Relaxed surfaces of ZrNb2C2 (R-3m)

Miller indices refer to the conventional cell with roughly a = 3.2 Å, c = 22.8 Å. A slab's termination, or an adsorbate's site, needn't be the most stable one. Unless it was free, the lattice is the bulk crystal's, which may come from another functional.

A (0001) slab (2 C, 2 Nb and 1 Zr atoms), relaxed in r2SCAN:
5
Lattice="3.2106 0 0 -1.6053 2.7804 0 0 0 20.1953" pbc="T T F"
Nb 0 0 7.576
C 1.605 0.927 8.609
Zr 0 1.854 10.098
C 0 0 11.586
Nb 1.605 0.927 12.619

A (0001) slab with O added as an adsorbate (6 C, 6 Nb, 1 O and 3 Zr atoms), relaxed in r2SCAN with the first 9 atoms held:
16
Lattice="0 5.5609 0 -4.8158 2.7804 0 0 0 20.1953" pbc="T T F"
Nb 0 0 6.326
Nb -1.605 2.78 6.326
Nb -3.211 5.561 6.326
C -1.605 0.927 7.359
C -3.211 3.707 7.359
C 0 3.707 7.359
Zr -3.211 1.854 8.848
Zr 0 1.854 8.848
Zr -1.605 4.634 8.848
C -4.803 2.773 10.284
C -1.619 2.773 10.284
C -3.211 5.576 10.284
Nb -1.681 0.971 11.393
Nb -3.211 3.62 11.393
Nb -4.741 6.532 11.393
O -3.21 1.853 12.512

A (0001) slab with O added as an adsorbate (6 C, 6 Nb, 1 O and 3 Zr atoms), relaxed in r2SCAN with the first 9 atoms held:
16
Lattice="0 5.5609 0 -4.8158 2.7804 0 0 0 20.1953" pbc="T T F"
Nb 0 0 6.326
Nb -1.605 2.78 6.326
Nb -3.211 5.561 6.326
C -1.605 0.927 7.359
C -3.211 3.707 7.359
C 0 3.707 7.359
Zr -3.211 1.854 8.848
Zr 0 1.854 8.848
Zr -1.605 4.634 8.848
C -1.605 2.78 10.127
C 0 0 10.416
C -3.211 5.561 10.416
Nb -1.605 1.044 11.394
Nb -3.109 3.648 11.394
Nb -0.102 3.648 11.394
O -1.605 2.78 12.585
